Relaxed structures: P63/mmc Zr3Al3C5(0001) on Fm-3m LiI(100)

9 cells of Zr3Al3C5(0001) on 5 of LiI(100), with [1-100] along [001]; the film is strained by +3.1% and −0.8% in the plane and −0.5% along its normal. The learned potential PET-MAD placed the film on the substrate, for up to three pairs of terminations. DFT then relaxed up to 6 Å on each side of the interface, with the rest of the substrate held and the rest of the film rigid, and the same atoms of each slab alone.

The interface (27 Al, 45 C, 35 I, 35 Li and 27 Zr atoms), relaxed in r2SCAN+rVV10:
169
Lattice="4.2215 4.2215 0 -12.6645 8.443 0 0 0 46.08" pbc="T T F"
I -2.106 2.107 6.527
I -6.327 6.328 6.527
I -2.106 6.328 6.527
I -10.549 10.55 6.527
I -6.327 10.55 6.527
Li -4.216 4.223 6.793
Li 0.005 4.223 6.793
Li -12.659 8.444 6.793
Li -8.438 8.444 6.793
Li -4.216 8.444 6.793
Li -2.097 2.118 9.456
Li -6.319 6.339 9.456
Li -2.097 6.339 9.456
Li -10.54 10.561 9.456
Li -6.319 10.561 9.456
I -4.218 4.219 9.587
I 0.003 4.219 9.587
I -12.661 8.441 9.587
I -8.44 8.441 9.587
I -4.218 8.441 9.587
Li 0 0 12.506
I -2.111 2.111 12.506
I 2.111 2.111 12.506
Li -4.221 4.221 12.506
Li 0 4.221 12.506
I -6.332 6.332 12.506
I -2.111 6.332 12.506
Li -8.443 8.443 12.506
Li -4.221 8.443 12.506
I -6.332 10.554 12.506
I 0 0 15.491
Li -2.111 2.111 15.491
Li 2.111 2.111 15.491
I -4.221 4.221 15.491
I 0 4.221 15.491
Li -6.332 6.332 15.491
Li -2.111 6.332 15.491
I -8.443 8.443 15.491
I -4.221 8.443 15.491
Li -6.332 10.554 15.491
Li 0 0 18.476
I -2.111 2.111 18.476
I 2.111 2.111 18.476
Li -4.221 4.221 18.476
Li 0 4.221 18.476
I -6.332 6.332 18.476
I -2.111 6.332 18.476
Li -8.443 8.443 18.476
Li -4.221 8.443 18.476
I -6.332 10.554 18.476
I -12.652 8.448 21.448
I -4.217 8.456 21.449
Li -2.103 2.104 21.515
Li 2.113 2.127 21.455
I -4.208 4.212 21.513
I -0.01 4.235 21.511
Li -6.317 6.337 21.456
Li -2.119 6.342 21.515
I -8.447 8.439 21.48
Li -6.341 10.547 21.521
Li -12.6 8.466 24.322
Li -4.203 8.511 24.327
I -6.351 10.538 24.479
I -2.006 2.012 24.554
I 2.115 2.173 24.557
Li -4.182 4.196 24.556
Li -0.031 4.262 24.559
I -6.269 6.335 24.557
I -2.21 6.442 24.556
Li -8.457 8.433 24.56
Al -8.361 8.515 27.411
Al -1.337 1.494 27.543
Al 1.986 2.434 27.52
Al -3.682 3.825 27.456
Al -0.386 4.749 27.452
Al -5.999 6.196 27.521
Al -2.715 7.095 27.541
Al -5.093 9.458 27.585
Al -7.417 11.782 27.585
C 0.563 1.022 28.023
C -3.188 8.995 28.025
C 1.516 4.298 28.122
C -4.133 5.727 28.119
C -6.466 8.06 28.137
C -8.816 10.41 28.137
C -1.796 3.362 28.166
C -0.848 6.637 28.162
C -9.766 7.109 28.184
Zr -2.275 5.191 29.735
Zr 0.982 6.155 29.734
Zr -7.918 6.648 29.748
Zr -10.226 8.956 29.749
Zr 0.057 2.898 29.757
Zr 3.346 3.809 29.797
Zr -5.534 4.268 29.759
Zr -4.623 7.557 29.797
Zr -6.986 9.888 29.763
C -1.325 1.466 30.988
C 1.954 2.418 30.982
C -3.688 3.818 30.986
C -0.393 4.744 30.986
C -6.014 6.164 30.983
C -2.743 7.108 30.985
C -8.371 8.504 30.986
C -5.075 9.435 30.99
C -7.44 11.8 30.989
Zr 0.547 1.006 32.363
Zr -1.806 3.341 32.375
Zr 1.478 4.291 32.375
Zr -4.141 5.687 32.375
Zr -0.869 6.625 32.375
Zr -9.78 7.093 32.378
Zr -6.492 8.034 32.383
Zr -3.204 8.98 32.363
Zr -8.841 10.38 32.384
C 0.068 2.871 33.759
C 3.351 3.81 33.759
C -5.561 4.279 33.759
C -2.278 5.217 33.759
C 1.006 6.155 33.759
C -7.906 6.624 33.759
C -4.623 7.562 33.759
C -10.252 8.969 33.759
C -6.968 9.907 33.759
Zr -1.329 1.474 35.001
Zr 1.954 2.413 35.001
Zr -3.675 3.82 35.001
Zr -0.391 4.758 35.001
Zr -6.02 6.165 35.001
Zr -2.737 7.103 35.001
Zr -8.365 8.51 35.001
Zr -5.082 9.448 35.001
Zr -7.427 11.794 35.001
C 0.533 0.993 36.425
C -1.812 3.339 36.425
C 1.471 4.277 36.425
C -4.158 5.684 36.425
C -0.874 6.622 36.425
C -9.786 7.091 36.425
C -6.503 8.029 36.425
C -3.22 8.967 36.425
C -8.848 10.375 36.425
Al 0.063 2.87 37.296
Al 3.347 3.808 37.296
Al -5.566 4.277 37.296
Al -2.282 5.215 37.296
Al 1.001 6.153 37.296
Al -7.911 6.622 37.296
Al -4.627 7.56 37.296
Al -10.256 8.968 37.296
Al -6.973 9.906 37.296
C 0.064 2.877 39.262
C 3.347 3.815 39.262
C -5.565 4.284 39.262
C -2.281 5.222 39.262
C 1.002 6.16 39.262
C -7.91 6.629 39.262
C -4.627 7.567 39.262
C -10.255 8.974 39.262
C -6.972 9.912 39.262
Al 0.512 0.979 39.448
Al -1.833 3.325 39.448
Al 1.45 4.263 39.448
Al -4.179 5.67 39.448
Al -0.895 6.608 39.448
Al -9.807 7.077 39.448
Al -6.524 8.015 39.448
Al -3.241 8.953 39.448
Al -8.869 10.36 39.448

The strained slab of P63/mmc Zr3Al3C5(0001) alone (27 Al, 45 C and 27 Zr atoms), relaxed in r2SCAN+rVV10:
99
Lattice="4.2215 4.2215 0 -12.6645 8.443 0 0 0 25.6" pbc="T T F"
Al -1.301 1.495 6.85
Al 1.982 2.433 6.85
Al -3.646 3.841 6.85
Al -0.363 4.779 6.85
Al -5.992 6.186 6.85
Al -2.708 7.124 6.85
Al -8.337 8.531 6.85
Al -5.053 9.469 6.85
Al -7.399 11.815 6.85
C 0.586 1.037 7.332
C -1.759 3.382 7.332
C 1.524 4.32 7.332
C -4.105 5.727 7.332
C -0.821 6.666 7.332
C -9.733 7.134 7.332
C -6.45 8.073 7.332
C -3.166 9.011 7.332
C -8.795 10.418 7.332
Zr 0.08 2.877 9.077
Zr 3.364 3.815 9.076
Zr -5.548 4.284 9.076
Zr -2.265 5.223 9.076
Zr 1.019 6.161 9.076
Zr -7.894 6.63 9.076
Zr -4.61 7.568 9.076
Zr -10.239 8.975 9.076
Zr -6.955 9.913 9.076
C -1.316 1.481 10.267
C 1.967 2.419 10.267
C -3.662 3.827 10.267
C -0.378 4.765 10.267
C -6.007 6.172 10.267
C -2.724 7.11 10.267
C -8.352 8.517 10.267
C -5.069 9.455 10.267
C -7.414 11.801 10.267
Zr 0.559 1.011 11.664
Zr -1.786 3.356 11.664
Zr 1.498 4.295 11.664
Zr -4.131 5.702 11.664
Zr -0.848 6.64 11.664
Zr -9.76 7.109 11.664
Zr -6.476 8.047 11.664
Zr -3.193 8.985 11.664
Zr -8.822 10.392 11.664
C 0.084 2.882 13.045
C 3.367 3.82 13.045
C -5.545 4.289 13.045
C -2.262 5.227 13.045
C 1.022 6.166 13.045
C -7.89 6.635 13.045
C -4.607 7.573 13.045
C -10.236 8.98 13.045
C -6.952 9.918 13.045
Zr -1.314 1.485 14.288
Zr 1.97 2.423 14.288
Zr -3.659 3.83 14.288
Zr -0.375 4.769 14.288
Zr -6.004 6.176 14.288
Zr -2.721 7.114 14.288
Zr -8.349 8.521 14.288
Zr -5.066 9.459 14.288
Zr -7.411 11.804 14.288
C 0.549 1.004 15.712
C -1.796 3.35 15.712
C 1.487 4.288 15.712
C -4.142 5.695 15.712
C -0.858 6.633 15.712
C -9.77 7.102 15.712
C -6.487 8.04 15.712
C -3.204 8.978 15.712
C -8.832 10.385 15.712
Al 0.079 2.881 16.582
Al 3.363 3.819 16.582
Al -5.55 4.288 16.582
Al -2.266 5.226 16.582
Al 1.017 6.164 16.582
Al -7.895 6.633 16.582
Al -4.611 7.571 16.582
Al -10.24 8.978 16.582
Al -6.957 9.917 16.582
C 0.08 2.887 18.549
C 3.363 3.826 18.549
C -5.549 4.295 18.549
C -2.265 5.233 18.549
C 1.018 6.171 18.549
C -7.894 6.64 18.549
C -4.61 7.578 18.549
C -10.239 8.985 18.549
C -6.956 9.923 18.549
Al 0.528 0.99 18.734
Al -1.817 3.335 18.734
Al 1.466 4.274 18.734
Al -4.163 5.681 18.734
Al -0.879 6.619 18.734
Al -9.791 7.088 18.734
Al -6.508 8.026 18.734
Al -3.225 8.964 18.734
Al -8.853 10.371 18.734

The interface (27 Al, 45 C, 35 I, 35 Li and 27 Zr atoms), relaxed in r2SCAN+rVV10:
169
Lattice="4.2215 4.2215 0 -12.6645 8.443 0 0 0 46.08" pbc="T T F"
I -2.106 2.107 6.558
I -6.327 6.328 6.558
I -2.106 6.328 6.558
I -10.549 10.55 6.558
I -6.327 10.55 6.558
Li -4.216 4.223 6.823
Li 0.005 4.223 6.823
Li -12.659 8.444 6.823
Li -8.438 8.444 6.823
Li -4.216 8.444 6.823
Li -2.097 2.118 9.486
Li -6.319 6.339 9.486
Li -2.097 6.339 9.486
Li -10.54 10.561 9.486
Li -6.319 10.561 9.486
I -4.218 4.219 9.618
I 0.003 4.219 9.618
I -12.661 8.441 9.618
I -8.44 8.441 9.618
I -4.218 8.441 9.618
Li 0 0 12.536
I -2.111 2.111 12.536
I 2.111 2.111 12.536
Li -4.221 4.221 12.536
Li 0 4.221 12.536
I -6.332 6.332 12.536
I -2.111 6.332 12.536
Li -8.443 8.443 12.536
Li -4.221 8.443 12.536
I -6.332 10.554 12.536
I 0 0 15.521
Li -2.111 2.111 15.521
Li 2.111 2.111 15.521
I -4.221 4.221 15.521
I 0 4.221 15.521
Li -6.332 6.332 15.521
Li -2.111 6.332 15.521
I -8.443 8.443 15.521
I -4.221 8.443 15.521
Li -6.332 10.554 15.521
Li 0 0 18.506
I -2.111 2.111 18.506
I 2.111 2.111 18.506
Li -4.221 4.221 18.506
Li 0 4.221 18.506
I -6.332 6.332 18.506
I -2.111 6.332 18.506
Li -8.443 8.443 18.506
Li -4.221 8.443 18.506
I -6.332 10.554 18.506
Li -2.138 2.093 21.39
I -4.244 4.216 21.442
I -0.014 4.215 21.442
I 4.208 4.21 21.437
Li -6.459 6.415 21.437
Li -6.255 10.435 21.431
Li 2.067 2.127 21.5
Li -2.102 6.293 21.494
I -4.208 8.407 21.489
I -8.485 8.464 21.487
Li 0.004 0.148 24.16
Li -4.096 4.239 24.169
I -2.086 2.153 24.497
I 2.017 2.202 24.494
I -2.034 6.244 24.503
I -6.301 6.351 24.49
I -6.343 10.617 24.486
Li 0.225 4.482 25.245
Li -7.87 8.487 25.368
Li -4.221 9.077 25.386
Al -2.434 1.851 27.471
Al -6.23 9.852 27.546
Al 0.852 2.728 27.597
Al -1.559 5.141 27.578
Al -7.099 6.5 27.552
Al -4.804 4.168 27.721
C 0.374 4.662 27.684
Al -3.842 7.404 27.738
C -7.616 8.419 27.708
Al -9.548 8.889 27.729
C -4.31 9.336 27.711
Al -8.564 12.148 27.723
C -0.552 1.386 27.837
C -2.901 3.734 27.831
C -5.232 6.062 27.898
C -1.948 7.023 27.917
C -10.89 7.497 27.894
C -9.928 10.782 27.92
Al 0.376 4.665 29.72
Al -7.592 8.406 29.739
Al -4.325 9.361 29.741
Al -0.58 1.39 29.796
Al -2.895 3.708 29.791
Al -5.269 6.056 29.835
Al -1.964 6.991 29.849
Al -10.895 7.461 29.833
Al -9.959 10.764 29.851
C -7.144 6.541 30.635
C -6.19 9.808 30.636
C -2.445 1.843 30.657
C 0.836 2.802 30.665
C -4.775 4.191 30.691
C -1.486 5.123 30.665
C -3.85 7.489 30.658
C -9.463 8.879 30.659
C -8.539 12.176 30.691
Zr -1.01 3.276 32.08
Zr 2.264 4.214 32.085
Zr -6.65 4.676 32.091
Zr -3.361 5.609 32.093
Zr -0.071 6.549 32.085
Zr -8.984 7.024 32.08
Zr -5.705 7.966 32.079
Zr -11.341 9.367 32.093
Zr -8.052 10.3 32.091
C -0.554 1.386 33.383
C -2.9 3.732 33.383
C 0.384 4.67 33.383
C -5.245 6.077 33.383
C -1.961 7.015 33.383
C -10.873 7.484 33.383
C -7.59 8.422 33.383
C -4.307 9.36 33.383
C -9.935 10.768 33.383
Zr -2.433 1.851 34.762
Zr 0.85 2.79 34.762
Zr -4.779 4.197 34.762
Zr -1.495 5.135 34.762
Zr -7.124 6.542 34.762
Zr -3.84 7.48 34.762
Zr -9.469 8.887 34.762
Zr -6.186 9.825 34.762
Zr -8.531 12.171 34.762
C -1.028 3.258 36.156
C 2.256 4.196 36.156
C -6.657 4.665 36.156
C -3.373 5.603 36.156
C -0.09 6.541 36.156
C -9.002 7.01 36.156
C -5.718 7.948 36.156
C -11.347 9.355 36.156
C -8.064 10.294 36.156
Zr -0.57 1.372 37.35
Zr -2.916 3.717 37.35
Zr 0.368 4.655 37.35
Zr -5.261 6.062 37.35
Zr -1.977 7 37.35
Zr -10.889 7.47 37.35
Zr -7.606 8.408 37.35
Zr -4.323 9.346 37.35
Zr -9.951 10.753 37.35
C -2.409 1.875 39.134
C 0.874 2.813 39.134
C -4.754 4.221 39.134
C -1.471 5.159 39.134
C -7.1 6.566 39.134
C -3.816 7.504 39.134
C -9.445 8.911 39.134
C -6.162 9.849 39.134
C -8.507 12.195 39.134
Al -1.016 3.268 39.553
Al 2.267 4.206 39.553
Al -6.645 4.676 39.553
Al -3.362 5.614 39.553
Al -0.078 6.552 39.553
Al -8.99 7.021 39.553
Al -5.707 7.959 39.553
Al -11.336 9.366 39.553
Al -8.052 10.304 39.553

The strained slab of P63/mmc Zr3Al3C5(0001) alone (27 Al, 45 C and 27 Zr atoms), relaxed in r2SCAN+rVV10:
99
Lattice="4.2215 4.2215 0 -12.6645 8.443 0 0 0 25.6" pbc="T T F"
Al -2.469 1.82 6.849
Al 0.814 2.758 6.849
Al -4.814 4.165 6.849
Al -1.531 5.104 6.849
Al -7.16 6.511 6.849
Al -3.877 7.448 6.849
Al -9.506 8.856 6.849
Al -6.222 9.794 6.849
Al -8.567 12.139 6.849
C -0.566 1.378 7.03
C -2.911 3.723 7.03
C 0.372 4.661 7.03
C -5.257 6.068 7.03
C -1.974 7.007 7.03
C -10.886 7.475 7.03
C -7.603 8.414 7.03
C -4.319 9.351 7.03
C -9.947 10.759 7.03
Al -0.578 1.365 8.999
Al -2.923 3.711 8.999
Al 0.36 4.649 8.999
Al -5.268 6.056 8.999
Al -1.985 6.994 8.999
Al -10.897 7.463 8.999
Al -7.614 8.401 8.999
Al -4.33 9.339 8.999
Al -9.959 10.747 8.999
C -2.448 1.841 9.87
C 0.835 2.779 9.87
C -4.793 4.186 9.87
C -1.51 5.124 9.87
C -7.139 6.531 9.87
C -3.855 7.469 9.87
C -9.484 8.877 9.87
C -6.2 9.815 9.87
C -8.546 12.16 9.87
Zr -1.025 3.261 11.291
Zr 2.258 4.199 11.291
Zr -6.654 4.668 11.291
Zr -3.37 5.606 11.291
Zr -0.087 6.544 11.291
Zr -8.999 7.013 11.291
Zr -5.716 7.951 11.291
Zr -11.345 9.358 11.291
Zr -8.061 10.296 11.291
C -0.564 1.377 12.59
C -2.91 3.722 12.59
C 0.374 4.66 12.59
C -5.255 6.067 12.59
C -1.971 7.005 12.59
C -10.884 7.474 12.59
C -7.6 8.413 12.59
C -4.317 9.351 12.59
C -9.945 10.758 12.59
Zr -2.443 1.842 13.969
Zr 0.84 2.78 13.969
Zr -4.789 4.187 13.969
Zr -1.505 5.125 13.969
Zr -7.134 6.532 13.969
Zr -3.85 7.47 13.969
Zr -9.479 8.878 13.969
Zr -6.196 9.816 13.969
Zr -8.541 12.161 13.969
C -1.038 3.248 15.363
C 2.246 4.186 15.363
C -6.667 4.655 15.363
C -3.383 5.593 15.363
C -0.1 6.531 15.363
C -9.012 7 15.363
C -5.729 7.939 15.363
C -11.357 9.346 15.363
C -8.074 10.284 15.363
Zr -0.58 1.362 16.557
Zr -2.926 3.707 16.557
Zr 0.358 4.645 16.557
Zr -5.271 6.053 16.557
Zr -1.988 6.991 16.557
Zr -10.899 7.46 16.557
Zr -7.616 8.398 16.557
Zr -4.333 9.336 16.557
Zr -9.961 10.743 16.557
C -2.419 1.866 18.341
C 0.864 2.804 18.341
C -4.764 4.211 18.341
C -1.481 5.149 18.341
C -7.11 6.556 18.341
C -3.826 7.494 18.341
C -9.455 8.901 18.341
C -6.172 9.84 18.341
C -8.517 12.185 18.341
Al -1.026 3.259 18.76
Al 2.257 4.197 18.76
Al -6.655 4.666 18.76
Al -3.372 5.604 18.76
Al -0.088 6.542 18.76
Al -9 7.011 18.76
Al -5.717 7.949 18.76
Al -11.346 9.356 18.76
Al -8.062 10.295 18.76
